Relaxed structures: amorphous SiO2/HfO2 with an oxide layer of 75% Mg and 25% Hg

Each slab has the added oxide between SiO2 below and HfO2 above. Learned potentials melted, quenched and relaxed it. DFT then relaxed only its middle, for up to 12 steps.

A slab (Hf24Hg2Mg6O104Si24), relaxed in r2SCAN:
160
Lattice="10.5 0 0 0 10.5 0 0 0 28" pbc="T T F"
O 2.804 2.815 5.119
O 8.186 3.61 5.1
O 4.209 0.537 5.33
O 5.684 2.677 5.266
O 0.268 4.088 5.44
O 9.304 6.249 5.357
O 7.726 0.898 5.484
O 0.856 7.983 5.542
Si 4.201 2.12 5.692
Si 7.235 2.443 5.775
Si 9.264 4.665 5.774
O 3.549 8.567 5.85
O 8.827 8.846 5.783
O 6.186 9.282 5.763
Si 1.425 3.113 6.011
Si 9.853 7.605 6.093
Si 4.667 9.713 6.151
Si 7.643 9.903 6.176
O 0.707 1.694 6.405
Si 2.077 8.446 6.525
O 1.689 9.894 7.13
O 4.124 2.274 7.298
O 8.797 4.752 7.328
O 7.365 2.613 7.397
O 1.978 3.761 7.396
Si 0.971 0.713 7.687
O 10.065 7.369 7.719
O 4.688 10.034 7.739
O 2.145 7.383 7.758
O 7.71 10.076 7.787
Si 2.926 2.761 8.265
Si 7.881 3.848 8.315
O 5.239 7.452 8.449
O 10.11 0.345 8.45
O 6.632 4.893 8.636
O 1.993 1.491 8.695
Si 0.854 7.152 8.723
Si 4.78 8.954 8.991
Si 8.648 10.417 9.064
O 0.829 5.644 9.252
Si 5.929 6.207 9.302
O 8.754 3.488 9.599
O 3.645 3.05 9.65
O 0.911 8.234 9.937
O 3.411 8.986 9.89
O 8.038 1.094 10.013
O 5.962 9.38 10.01
O 4.716 5.587 10.142
O 8.568 9.131 10.082
O 7.043 6.943 10.249
O 1.181 3.318 10.651
Si 1.052 4.862 10.667
Si 7.167 8.513 10.673
Mg 2.411 1.857 10.845
Si 8.322 2.483 10.793
Si 2.031 9.13 10.755
Mg 5.001 2.899 10.964
O 1.612 0.12 11.174
O 2.39 5.739 11.328
O 6.928 3.133 11.369
Si 4.008 5.572 11.603
O 10.439 5.469 11.693
O 4.252 1.295 11.828
O 9.428 2.372 11.931
O 4.404 4.199 12.311
O 1.947 8.48 12.276
O 7.005 8.622 12.288
O 4.641 6.839 12.404
Hf 0.923 6.8 12.743
Hg 6.803 4.427 12.974
Si 4.981 0.964 13.237
Mg 1.271 10.251 13.207
O 6.559 1.133 13.286
Si 9.909 1.736 13.334
O 9.681 0.131 13.353
Mg 7.739 10.145 13.485
O 1.028 1.865 13.641
O 9.928 7.453 13.831
Hf 5.687 7.757 13.767
O 4.763 9.82 13.796
O 2.057 6.026 14.045
O 4.138 1.817 14.368
O 8.982 2.524 14.441
O 6.541 5.826 14.48
O 7.28 8.657 14.826
O 2.384 10.207 14.94
O 3.985 7.884 15.04
Hf 2.419 2.229 15.18
Si 3.837 9.534 15.188
Hf 8.916 7.754 15.422
O 2.824 4.054 15.845
Hf 2.807 6.066 15.8
Si 9.197 2.28 16.043
O 0.29 2.709 16.258
O 8.956 0.754 16.431
O 4.689 9.944 16.523
Hf 6.555 4.998 16.599
O 4.751 5.88 16.572
O 0.823 6.031 16.599
O 8.389 6.23 16.62
O 9.992 8.82 16.634
O 2.91 1.587 17.029
O 8.402 3.408 16.955
O 5.746 3.341 17.451
Hf 0.326 4.362 17.519
O 2.772 7.274 17.604
Mg 0.86 7.762 17.712
Hg 1.301 1.08 18.138
O 7.395 8.664 18.085
Hf 8.905 10.073 18.12
Hf 5.627 10.097 18.27
O 7.253 0.746 18.432
Hf 3.805 2.988 18.374
O 1.818 3.644 18.387
O 6.483 5.956 18.369
Hf 4.401 6.596 18.491
Mg 7.299 2.667 18.63
Hf 8.317 6.837 18.63
O 9.641 5.136 18.929
O 10.005 1.054 19.009
O 4.673 1.268 19.029
O 9.89 8.225 19.019
O 4.313 4.739 19.146
O 4.911 8.416 19.072
O 3.295 3.051 20.676
O 8.546 3.059 20.679
O 3.3 6.557 20.675
O 8.548 6.555 20.681
O 3.298 10.062 20.68
O 8.549 10.055 20.68
O 0.573 3.056 20.876
O 5.824 3.054 20.873
O 0.576 6.554 20.869
O 5.826 6.557 20.877
O 0.575 10.055 20.878
O 5.828 10.056 20.871
Hf 4.709 1.304 21.164
Hf 9.961 1.305 21.164
Hf 4.713 4.805 21.159
Hf 9.96 4.806 21.164
Hf 4.714 8.307 21.161
Hf 9.962 8.304 21.164
Hf 2.047 3.054 22.263
Hf 7.294 3.054 22.264
Hf 2.048 6.554 22.259
Hf 7.298 6.555 22.267
Hf 2.048 10.055 22.265
Hf 7.297 10.055 22.263
O 3.34 1.307 22.639
O 8.589 1.308 22.635
O 3.342 4.804 22.629
O 8.591 4.807 22.639
O 3.342 8.307 22.631
O 8.592 8.305 22.637
O 0.899 1.306 22.691
O 6.148 1.304 22.69
O 0.901 4.808 22.689
O 6.149 4.805 22.688
O 0.901 8.302 22.69
O 6.15 8.309 22.692

A slab (Hf24Hg2Mg6O104Si24), relaxed in r2SCAN:
160
Lattice="10.5 0 0 0 10.5 0 0 0 28" pbc="T T F"
O 7.322 1.73 5.076
O 6.641 9.567 5.156
O 9.236 10.458 5.185
O 7.495 7.1 5.342
O 0.609 8.67 5.301
O 7.77 4.581 5.394
O 1.306 0.767 5.544
Si 7.697 0.242 5.628
O 10.034 6.24 5.607
O 4.83 7.526 5.744
O 2.22 6.694 5.801
Si 0.179 10.134 5.839
Si 6.352 8.117 5.888
O 3.028 2.708 6.015
Si 7.357 3.101 5.982
Si 8.454 5.959 5.984
O 4.219 4.967 6.104
Si 0.727 7.261 6.102
Si 3.73 6.478 6.368
O 5.844 3.1 6.6
Si 1.938 1.7 6.716
Si 4.263 3.494 6.771
O 8.655 2.882 6.911
O 7.672 0.173 7.262
O 0.671 2.4 7.517
O 6.643 8.289 7.471
O 0.143 10.117 7.469
O 8.443 6.073 7.617
O 0.541 7.594 7.702
O 2.887 0.908 7.803
O 3.634 6.554 7.966
Si 9.725 2.888 8.098
Si 7.491 9.409 8.271
O 3.903 3.24 8.363
O 8.905 8.728 8.635
Si 0.024 8.908 8.55
O 10.012 4.357 8.733
Si 3.592 1.722 9.031
Si 8.733 5.318 9.016
Si 3.836 7.445 9.289
O 4.779 0.682 9.38
O 9.006 2.117 9.4
O 2.616 8.482 9.449
O 7.582 4.249 9.508
O 5.068 8.425 9.638
O 7.006 10.022 9.647
O 0.364 9.214 10.097
Si 5.477 9.952 10.142
O 8.852 6.354 10.234
O 2.811 2.002 10.392
O 3.826 6.24 10.426
Si 8.085 2.951 10.531
Si 1.795 8.915 10.793
Hg 5.43 4.419 10.863
O 6.54 2.535 11.027
O 2.338 10.187 11.563
Si 8.217 6.399 11.747
O 1.754 7.532 11.653
O 5.553 10.041 11.719
O 8.979 3.444 11.783
Si 2.573 1.318 11.898
Si 3.043 6.54 11.88
O 7.411 7.81 11.873
Hg 8.416 9.588 11.913
O 7.03 5.361 12.172
O 8.289 1.02 12.254
O 2.609 5.065 12.343
O 1.229 1.987 12.445
Mg 5.974 1.306 12.63
Mg 5.676 8.381 12.736
O 3.913 1.447 12.781
O 9.429 6.243 12.791
O 4.069 7.353 12.764
Hf 9.827 1.908 13.185
Mg 8.12 4.465 13.617
Si 2.452 4.694 13.939
O 10.341 0.426 14.303
O 3.215 3.359 14.367
O 5.128 9.155 14.376
O 8.659 2.806 14.514
O 0.952 4.953 14.498
O 5.935 1.701 14.61
Hf 10.078 6.613 14.705
Mg 3.408 7.898 14.657
O 3.272 5.847 14.766
O 2.588 10.412 14.82
Hf 3.966 1.412 15.049
O 9.32 8.478 15.034
O 8.305 5.801 15.09
O 1.403 7.77 15.213
Mg 4.633 4.358 15.621
Hf 0.872 9.822 15.565
O 6.517 4.175 16.043
Si 5.367 9.142 15.958
Hf 7.374 2.427 16.198
O 6.949 9.129 16.287
O 4.541 7.828 16.447
Si 8.522 8.833 16.433
O 4.046 2.675 16.642
Hf 1.908 5.8 16.6
O 4.697 10.481 16.604
O 10.353 5.925 16.678
O 9.351 10.142 16.913
O 3.817 5.284 17.078
Hf 8.059 5.423 17.076
O 8.709 3.526 17.237
O 1.382 0.065 17.348
O 8.7 7.551 17.394
O 6.747 1.293 17.724
O 1.579 4.077 17.835
O 6.486 6.219 17.978
O 1.79 7.099 18.056
Hf 3.438 3.628 18.356
Hf 4.778 6.93 18.383
Hf 10.432 0.144 18.648
Hf 5.261 0.359 18.609
Mg 10.218 3.629 18.654
Hf 10.377 7.071 18.651
O 4.644 8.911 19.01
O 4.017 1.788 19.138
O 9.694 1.835 19.14
O 9.377 5.408 19.07
O 9.758 8.87 19.233
O 4.042 5.295 19.308
O 0.254 0.103 20.81
O 5.503 0.103 20.8
O 0.252 3.601 20.807
O 5.501 3.606 20.8
O 0.254 7.107 20.806
O 5.502 7.102 20.798
O 2.975 0.107 20.993
O 8.228 0.104 21
O 2.971 3.604 20.992
O 8.226 3.605 21
O 2.976 7.104 21
O 8.225 7.107 20.994
Hf 4.091 1.856 21.279
Hf 9.343 1.855 21.292
Hf 4.089 5.354 21.281
Hf 9.339 5.357 21.285
Hf 4.092 8.856 21.279
Hf 9.344 8.854 21.291
Hf 1.51 0.103 22.391
Hf 6.755 0.103 22.386
Hf 1.505 3.602 22.39
Hf 6.752 3.604 22.386
Hf 1.505 7.104 22.39
Hf 6.752 7.104 22.385
O 0.211 1.855 22.767
O 2.655 1.854 22.809
O 5.459 1.857 22.753
O 7.9 1.854 22.812
O 0.208 5.358 22.758
O 2.65 5.35 22.81
O 5.455 5.355 22.757
O 7.898 5.357 22.809
O 0.213 8.853 22.765
O 2.656 8.857 22.809
O 5.46 8.855 22.754
O 7.901 8.852 22.813

A slab (Hf24Hg2Mg6O104Si24), relaxed in r2SCAN:
160
Lattice="10.5 0 0 0 10.5 0 0 0 28" pbc="T T F"
O 2.688 8.373 5.058
O 5.634 8.903 5.098
O 8.114 7.74 5.155
O 8.917 5.226 5.39
O 0.233 7.231 5.38
O 9.83 2.774 5.603
O 2.514 5.866 5.728
O 7.098 3.295 5.807
Si 9.237 6.753 5.818
Si 4.132 8.754 5.76
O 1.936 1.716 5.878
Si 1.753 7.309 5.906
Si 7.04 8.724 5.902
O 4.945 4.82 6.049
O 4.581 2.198 6.068
Si 8.638 3.799 6.104
O 7.721 10.191 6.121
Si 0.407 1.832 6.43
O 3.812 10.216 6.368
O 10.269 0.332 6.474
Si 5.612 3.394 6.472
Si 3.354 1.25 6.579
Si 3.883 5.871 6.623
O 4.424 7.41 6.648
Si 8.854 0.055 7.234
O 9.16 6.843 7.441
O 6.888 8.104 7.424
O 1.863 7.658 7.525
O 8.757 3.938 7.73
O 0.353 2.418 7.968
O 3.043 1.366 8.148
O 8.46 1.379 8.084
O 5.71 3.415 8.076
O 3.432 5.638 8.178
Si 8.254 7.881 8.296
O 9.001 9.326 8.278
Si 9.342 2.672 8.562
Si 2.546 6.866 8.803
O 3.571 8.04 9.302
Si 2.783 1.714 9.713
Si 5.462 3.173 9.67
O 8.005 7.291 9.735
O 3.962 2.735 10.084
O 1.7 6.383 10.066
O 6.343 1.931 10.169
O 1.498 2.537 10.239
O 9.447 2.868 10.16
O 5.372 9.846 10.189
O 5.785 4.575 10.419
O 2.631 0.294 10.515
Si 4.551 8.493 10.493
O 7.92 10.431 10.463
Si 6.49 0.428 10.79
O 5.488 7.246 10.901
Mg 9.539 9.757 10.982
Si 0.161 2.309 11.103
O 0.945 8.712 11.13
O 9.959 6.337 11.156
Si 8.472 6.953 11.241
Si 0.927 7.016 11.345
Si 5.808 5.762 11.514
O 10.49 0.79 11.613
Si 2.235 9.706 11.645
O 3.547 8.744 11.775
O 7.402 5.962 11.94
O 8.64 8.337 12.045
O 6.177 0.498 12.398
O 0.317 2.989 12.579
O 4.82 5.468 12.743
O 1.429 6.721 12.818
O 1.965 10.248 13.142
Mg 0.542 1.2 13.624
Mg 7.596 8.492 13.602
Hg 0.72 4.421 13.872
Si 6.146 0.765 13.997
Hg 4.374 7.002 13.993
O 6.819 2.183 14.439
O 4.61 0.678 14.495
Mg 0.651 7.311 14.491
O 7.061 10.022 14.643
O 9.437 1.369 14.753
O 6.739 7.233 14.825
O 9.214 7.693 14.788
Hf 2.948 10.201 15.025
O 8.448 5.027 15.07
O 1.648 1.253 15.282
Hf 8.407 2.969 15.334
O 4.396 8.56 15.315
O 0.942 5.596 15.445
Si 8.139 6.582 15.397
O 1.57 8.652 15.462
Mg 8.966 10.206 15.657
Hf 6.118 8.582 16.582
O 10.262 3.175 16.822
O 7.887 6.959 16.966
O 7.644 2.709 17.1
O 10.438 10.207 17.102
O 2.387 3.213 17.221
O 7.764 10.004 17.171
O 2.579 10.327 17.156
Hf 1.088 1.519 17.285
Hf 1.175 4.846 17.333
O 5.221 10.183 17.341
O 2.195 6.677 17.404
Hf 1.368 8.59 17.471
Mg 6.519 1.155 17.733
O 5.167 7.599 17.95
O 4.734 4.876 18.351
O 10.078 5.132 18.447
O 10.211 8.127 18.52
O 4.917 1.72 18.734
Hf 8.906 3.168 18.663
Hf 3.74 6.539 18.745
Hf 9.029 10.109 18.744
O 10.174 1.528 18.798
Hf 3.715 3.287 18.784
Hf 8.705 6.661 18.8
Hf 3.83 10.456 18.76
O 2.669 8.585 19.139
O 2.382 1.403 19.154
O 2.303 4.882 19.246
O 7.74 1.33 19.267
O 7.735 4.879 19.261
O 7.76 8.456 19.304
O 3.634 3.186 20.874
O 8.885 3.178 20.876
O 3.64 6.678 20.874
O 8.888 6.681 20.873
O 3.638 10.176 20.876
O 8.888 10.178 20.875
O 1.109 3.179 21.071
O 6.359 3.18 21.07
O 1.115 6.681 21.065
O 6.364 6.681 21.073
O 1.112 10.18 21.071
O 6.362 10.178 21.067
Hf 2.225 1.43 21.36
Hf 7.476 1.43 21.36
Hf 2.227 4.931 21.358
Hf 7.475 4.93 21.359
Hf 2.231 8.431 21.359
Hf 7.48 8.43 21.36
Hf 4.888 3.18 22.457
Hf 10.139 3.178 22.459
Hf 4.893 6.679 22.459
Hf 10.146 6.679 22.455
Hf 4.896 10.178 22.458
Hf 10.143 10.177 22.459
O 3.599 1.435 22.828
O 8.848 1.43 22.832
O 3.596 4.933 22.834
O 8.848 4.933 22.83
O 3.604 8.429 22.834
O 8.854 8.431 22.833
O 0.788 1.428 22.887
O 6.039 1.428 22.883
O 0.789 4.93 22.881
O 6.038 4.928 22.884
O 0.795 8.428 22.882
O 6.045 8.431 22.885

A slab (Hf24Hg2Mg6O104Si24), relaxed in r2SCAN:
160
Lattice="10.5 0 0 0 10.5 0 0 0 28" pbc="T T F"
O 3.106 8.949 5.002
O 0.48 10.253 5.031
O 5.95 8.423 5.153
O 4.925 0.256 5.482
O 8.492 9.428 5.589
O 8.967 1.576 5.731
Si 4.584 9.181 5.679
Si 1.683 9.349 5.725
O 7.892 6.78 5.828
Si 9.61 0.079 5.909
Si 7.364 8.308 5.997
O 0.907 7.991 6.118
O 6.48 2.259 6.245
O 8.209 4.13 6.421
O 10.202 5.732 6.54
Si 5.309 1.259 6.686
Si 8.014 2.541 6.653
Si 8.597 5.654 6.772
O 2.145 10.183 7.037
O 3.987 2.076 7.055
Si 0.682 6.831 7.196
O 4.511 8.769 7.274
O 10.131 0.107 7.466
O 2.105 6.207 7.568
O 7.072 8.589 7.58
O 5.833 0.377 7.949
Si 1.116 0.447 8.03
O 1.533 2.036 8.015
O 8.243 2.182 8.225
Si 5.747 9.278 8.219
Si 3.064 2.583 8.253
O 3.358 4.165 8.32
O 8.265 6.064 8.322
O 0.012 7.313 8.601
Si 2.675 5.5 8.888
Si 9.213 6.544 9.514
O 3.752 6.542 9.568
O 1.251 10.482 9.553
O 3.532 1.872 9.653
Si 7.647 2.575 9.706
O 5.375 8.77 9.694
O 6.232 1.805 9.962
O 1.616 5.052 9.956
O 7.274 4.108 10.149
Mg 0.995 8.655 10.187
O 8.233 7.553 10.265
Si 4.18 7.886 10.417
O 9.768 5.435 10.559
O 2.893 8.832 10.566
Si 4.812 2.171 10.652
O 8.744 2.091 10.77
O 8.729 10.019 10.761
Mg 2.831 0.269 10.859
O 4.853 3.735 11.071
Si 0.678 4.934 11.259
Si 8.823 8.52 11.421
Si 6.366 4.22 11.538
O 10.357 8.182 11.607
Si 8.988 0.803 11.685
O 0.746 3.372 11.68
O 4.459 1.116 11.8
O 4.675 7.567 11.903
O 0.024 0.89 12.209
O 6.396 5.695 12.181
O 1.202 5.83 12.465
O 6.863 3.183 12.658
O 7.817 8.503 12.696
O 7.897 0.632 12.933
Si 0.649 2.277 12.888
Si 5.256 6.53 13.003
Mg 5.837 1.436 13.229
O 4.068 5.578 13.562
O 1.961 1.873 13.674
Si 7.352 9.714 13.698
O 9.913 2.804 13.815
Mg 8.25 3.92 13.927
O 5.8 10.024 13.944
Hf 2.267 6.162 14.098
O 5.825 7.324 14.315
O 2.528 8.133 14.367
O 8.524 5.678 14.625
O 5.142 2.159 14.9
O 8.104 9.421 15.067
Mg 3.229 1.765 15.174
Hg 9.702 1.391 15.305
O 1.585 4.927 15.361
O 7.682 2.943 15.471
Hf 7.701 7.149 15.477
Hf 4.54 8.72 15.568
Hg 1.255 9.553 15.622
O 3.35 10.368 15.855
Si 6.296 2.345 16
O 3.688 7.367 16.64
O 6.231 8.576 16.737
O 9.128 7.968 16.758
O 6.587 0.98 16.9
O 2.694 2.64 16.859
O 6.946 6.008 16.932
O 9.754 0.226 17.005
O 9.849 3.015 17.038
O 5.904 3.407 17.179
Hf 1.128 4.135 17.159
Hf 7.921 9.69 17.347
Hf 8.223 4.365 17.52
O 10.031 5.448 17.557
Mg 4.194 4.318 17.821
O 2.436 5.26 18.098
Hf 3.019 7.14 18.595
Hf 9.69 7.136 18.588
O 1.084 7.713 18.64
Hf 2.804 1.604 18.7
Hf 9.917 1.664 18.671
Hf 6.204 7.138 18.673
Hf 6.043 1.886 18.801
O 8.005 2.893 18.813
O 1.083 2.936 18.91
O 7.924 8.296 18.867
O 8.14 0.358 19.044
O 4.565 0.474 19.032
O 4.636 8.246 18.982
O 1.107 0.41 19.073
O 4.347 2.93 19.109
O 8.072 5.635 19.145
O 4.761 5.699 19.051
O 2.842 1.493 20.758
O 6.343 1.493 20.761
O 9.843 1.494 20.761
O 2.844 6.745 20.767
O 6.343 6.741 20.764
O 9.847 6.745 20.764
O 2.847 4.218 20.956
O 6.345 4.214 20.958
O 9.846 4.218 20.961
O 2.846 9.466 20.959
O 6.346 9.464 20.956
O 9.845 9.466 20.958
Hf 1.095 0.081 21.242
Hf 4.597 0.079 21.241
Hf 8.097 0.081 21.244
Hf 1.096 5.333 21.248
Hf 4.596 5.331 21.246
Hf 8.096 5.33 21.246
Hf 2.846 2.743 22.343
Hf 6.345 2.742 22.347
Hf 9.845 2.743 22.347
Hf 6.345 7.993 22.348
Hf 9.845 7.994 22.348
Hf 2.844 7.995 22.351
O 1.095 1.448 22.714
O 4.595 1.447 22.712
O 8.096 1.447 22.718
O 1.094 6.699 22.722
O 4.597 6.698 22.72
O 8.096 6.698 22.717
O 1.098 3.888 22.771
O 4.595 3.889 22.771
O 8.094 3.888 22.773
O 1.095 9.141 22.771
O 4.596 9.14 22.772
O 8.094 9.139 22.772

A slab (Hf24Hg2Mg6O104Si24), relaxed in r2SCAN:
160
Lattice="10.5 0 0 0 10.5 0 0 0 28" pbc="T T F"
O 5.563 3.87 5.099
O 8.309 4.967 5.113
O 2.836 3.386 5.333
O 0.028 6.51 5.373
O 0.514 9.245 5.489
O 0.252 3.848 5.596
O 1.137 1.319 5.791
Si 7.028 4.199 5.801
Si 9.777 5.136 5.835
O 6.629 0.207 5.993
O 9.182 0.542 6.012
O 7.637 2.713 6.009
Si 4.324 3.213 5.975
O 4.456 1.588 6.104
Si 1.472 2.885 6.07
Si 0.607 7.782 6.203
O 4.326 9.26 6.152
Si 0.201 0.11 6.324
Si 5.103 0.162 6.545
Si 7.81 1.194 6.509
O 2.194 7.564 6.521
O 6.644 5.121 7.096
Si 3.623 8.075 7.092
O 4.559 6.758 7.305
O 4.365 4.037 7.398
O 9.522 5.233 7.422
O 10.154 7.907 7.526
O 1.792 2.909 7.661
Si 5.218 5.362 7.864
O 0.399 10.289 7.945
O 7.838 1.337 8.111
O 5.194 0.178 8.153
O 3.38 8.829 8.517
Si 10.381 8.952 8.758
Si 9.358 4.699 8.925
O 7.979 3.87 9.146
Si 1.47 3.214 9.209
O 10.409 3.544 9.257
Si 4.391 9.826 9.315
Si 7.766 2.277 9.429
O 5.51 5.493 9.41
O 8.975 9.163 9.549
O 2.257 4.484 9.838
O 9.607 5.961 9.916
O 0.77 8.149 9.852
O 6.268 2.121 10.009
O 1.671 1.878 10.091
O 5.428 8.934 10.174
O 3.57 0.158 10.424
O 8.697 1.805 10.651
Si 0.096 6.942 10.746
O 3.955 2.676 10.908
Si 5.376 5.665 10.998
Si 2.881 1.471 11.071
Si 8.998 9.149 11.172
Si 5.51 2.712 11.281
Si 2.445 5.117 11.35
O 3.842 5.965 11.337
O 1.268 6.236 11.519
O 6.267 6.9 11.549
O 5.914 4.26 11.64
Si 6.018 8.508 11.613
O 7.484 9.316 11.697
O 9.95 10.326 11.683
O 9.577 7.731 11.807
Si 9.394 1.338 12.028
O 0.094 2.327 12.43
O 2.469 1.298 12.635
O 5.689 1.796 12.621
O 2.383 4.166 12.594
O 5.391 9.087 12.957
Mg 6.704 0.206 13.215
O 8.433 1.138 13.299
Si 1.158 1.745 13.546
Hg 4.708 3.091 13.944
Mg 9.289 7.135 14.107
O 0.049 5.6 14.215
O 0.525 0.463 14.266
Mg 1.899 4.731 14.375
Hg 8.955 4.388 14.494
O 7.27 6.795 14.591
O 1.3 2.85 14.745
Mg 6.011 8.433 14.766
O 7.404 9.778 14.78
O 4.068 4.738 14.862
O 7.093 3.834 15.098
Hf 9.248 10.424 15.085
O 10.158 8.498 15.197
Hf 5.931 5.606 15.542
O 4.631 7.253 15.621
O 9.274 1.609 16.247
Hf 0.544 2.647 16.738
Mg 7.219 2.576 16.687
O 5.437 1.524 16.764
O 2.349 1.524 16.91
O 2.196 4.06 17.05
O 9.629 4.104 16.983
O 2.197 9.374 16.975
O 5.491 4.146 17.06
Hf 0.333 8.331 17.123
O 5.661 9.174 17.111
O 9.113 9.667 17.079
O 6.706 6.442 17.347
Hf 3.843 8.158 17.264
Hf 3.926 2.719 17.398
O 1.736 6.886 17.397
Mg 7.59 8.253 17.537
O 9.362 7.098 17.858
Hf 5.721 0.248 18.44
O 7.438 1.497 18.402
Hf 2.188 0.254 18.52
O 0.368 1.523 18.475
Hf 9.222 5.248 18.511
Hf 2.292 5.377 18.546
O 4.075 6.606 18.506
Hf 9.1 0.454 18.611
Hf 5.692 5.324 18.647
O 3.973 1.419 18.888
O 0.471 9.444 18.976
O 3.888 9.419 18.996
O 3.938 4.115 19.066
O 7.484 4.394 19.09
O 0.505 4.56 19.136
O 7.453 9.495 19.094
O 2.204 0.18 20.705
O 5.709 0.177 20.704
O 9.207 0.181 20.705
O 2.213 5.43 20.718
O 5.712 5.429 20.718
O 9.214 5.434 20.724
O 2.208 2.903 20.909
O 5.711 2.902 20.906
O 9.21 2.906 20.913
O 5.711 8.148 20.902
O 2.212 8.15 20.901
O 9.211 8.153 20.91
Hf 0.461 4.021 21.205
Hf 3.96 4.018 21.198
Hf 7.46 4.02 21.203
Hf 0.462 9.268 21.186
Hf 3.961 9.266 21.184
Hf 7.46 9.266 21.188
Hf 2.207 1.428 22.292
Hf 5.709 1.428 22.291
Hf 9.207 1.428 22.294
Hf 2.214 6.683 22.3
Hf 5.711 6.682 22.301
Hf 9.213 6.685 22.306
O 0.456 0.133 22.661
O 3.959 0.135 22.656
O 7.457 0.134 22.661
O 0.458 2.575 22.727
O 3.958 2.576 22.722
O 7.457 2.575 22.725
O 0.469 5.387 22.681
O 3.964 5.387 22.673
O 7.462 5.387 22.678
O 0.465 7.831 22.72
O 3.962 7.832 22.721
O 7.46 7.83 22.722

A slab (Hf24Hg2Mg6O104Si24), relaxed in r2SCAN:
160
Lattice="10.5 0 0 0 10.5 0 0 0 28" pbc="T T F"
O 8.124 0.929 5.068
O 7.974 6.078 5.212
O 0.269 1.223 5.34
O 9.106 3.44 5.268
O 7.489 8.835 5.285
O 5.513 0.102 5.381
Si 9.298 1.867 5.706
Si 7.098 10.354 5.729
O 2.879 0.58 5.88
O 4.642 2.486 5.973
Si 8.251 4.642 5.99
O 5.643 7.14 6.005
Si 7.268 7.373 5.965
O 1.047 9.253 6.144
O 6.774 4.021 6.19
O 4.247 4.987 6.227
Si 1.318 0.357 6.26
Si 4.408 0.924 6.264
O 2.831 7.26 6.324
Si 4.265 6.544 6.647
Si 5.257 3.793 6.659
Si 1.547 7.996 7.051
O 7.22 0.104 7.341
O 9.171 1.807 7.326
O 0.276 7.023 7.333
O 9.016 5.047 7.379
O 8.074 7.434 7.399
O 1.049 0.831 7.797
O 4.71 0.629 7.854
Si 9.333 6.546 7.953
O 5.75 8.758 8.158
O 5.366 3.629 8.271
O 4.401 6.579 8.269
Si 6.03 10.327 8.395
Si 10.263 1.562 8.478
O 2.059 8.61 8.458
O 2.837 3.448 8.831
O 0.241 2.986 9.034
Si 5.124 7.667 9.242
Si 4.39 3.035 9.467
O 9.452 6.726 9.588
O 9.487 0.775 9.699
O 6.686 0.091 9.817
Si 1.53 3.553 9.857
O 4.257 1.562 10.031
Si 2.325 8.669 10.024
O 1.098 5.14 10.183
O 3.859 8.157 10.247
O 6.211 7.335 10.374
O 1.964 10.124 10.539
Si 8.033 0.542 10.575
Si 0.211 6.381 10.664
O 1.144 7.737 10.738
O 5.293 3.637 10.764
Mg 0.082 10.059 11.078
Mg 2.885 1.196 11.241
O 1.752 2.742 11.194
O 7.576 1.945 11.272
Mg 7.934 7.809 11.265
O 8.631 9.716 11.309
Si 6.207 2.772 11.811
O 9.886 6.323 12.072
Mg 5.196 7.782 12.177
O 4.576 9.548 12.523
O 5.465 1.658 12.747
O 6.75 3.953 12.798
O 7.021 8.092 12.941
O 0.66 10.186 12.866
O 4.89 6.055 13.218
O 3.058 0.931 13.332
Si 4.664 0.356 13.401
Hg 0.266 5.241 13.699
Si 6.1 5.072 13.785
Si 1.621 0.431 13.961
Hg 10.367 8.601 14.146
O 0.843 1.802 14.346
O 7.322 6.004 14.34
Si 7.16 7.638 14.472
Mg 3.646 5.459 14.725
O 9.229 3.618 14.82
O 5.34 0.22 14.87
O 1.851 4.749 14.936
O 5.292 4.318 14.984
O 1.809 9.761 15.042
Si 9.99 2.209 15.135
O 8.923 0.989 15.159
Mg 6.992 1.287 15.219
O 8.505 8.308 15.169
O 6.005 8.07 15.5
O 0.101 2.732 16.611
O 6.971 2.716 16.616
O 3.614 5.517 16.746
O 0.177 8.164 16.694
O 3.481 8.212 16.719
O 3.553 3.007 16.803
Hf 5.139 9.467 16.76
O 7.079 10.44 16.82
O 3.498 0.236 16.884
O 7.081 5.315 16.931
O 10.47 5.322 16.872
Hf 8.971 9.526 16.936
O 0.128 0.152 16.957
Hf 8.761 4.142 17.015
Hf 1.846 4.202 16.997
Hf 5.312 4.082 17.075
Hf 1.855 9.414 17.142
O 8.617 7.933 18.145
O 5.469 7.947 18.232
Hf 7.02 1.434 18.328
Hf 3.548 1.601 18.333
Hf 0.051 6.79 18.256
Hf 3.587 6.864 18.273
Hf 0.083 1.552 18.388
O 8.796 2.698 18.437
Hf 7.029 6.69 18.394
O 1.746 2.732 18.511
O 5.357 2.676 18.574
O 1.806 7.926 18.601
O 5.313 0.149 18.706
O 1.841 5.43 18.676
O 8.801 0.148 18.753
O 1.822 0.194 18.823
O 5.261 5.411 18.773
O 8.825 5.43 18.801
O 0.057 1.303 20.44
O 3.557 1.31 20.436
O 7.057 1.31 20.438
O 0.061 6.553 20.443
O 3.558 6.561 20.441
O 7.057 6.562 20.443
O 0.059 4.027 20.634
O 3.558 4.035 20.637
O 7.061 4.036 20.631
O 0.058 9.277 20.625
O 3.559 9.284 20.638
O 7.057 9.284 20.637
Hf 1.808 5.148 20.926
Hf 5.309 5.153 20.922
Hf 8.812 5.151 20.925
Hf 1.807 10.397 20.918
Hf 5.307 10.4 20.924
Hf 8.809 10.399 20.919
Hf 0.058 2.559 22.025
Hf 3.557 2.562 22.022
Hf 7.058 2.566 22.021
Hf 0.058 7.814 22.023
Hf 3.557 7.812 22.027
Hf 7.058 7.816 22.028
O 1.807 1.267 22.39
O 5.305 1.272 22.393
O 8.807 1.269 22.392
O 5.311 3.712 22.446
O 1.811 6.52 22.397
O 5.306 6.521 22.396
O 8.808 6.522 22.396
O 1.803 8.962 22.449
O 8.812 8.964 22.447
O 1.806 3.709 22.454
O 8.808 3.711 22.451
O 5.308 8.963 22.455
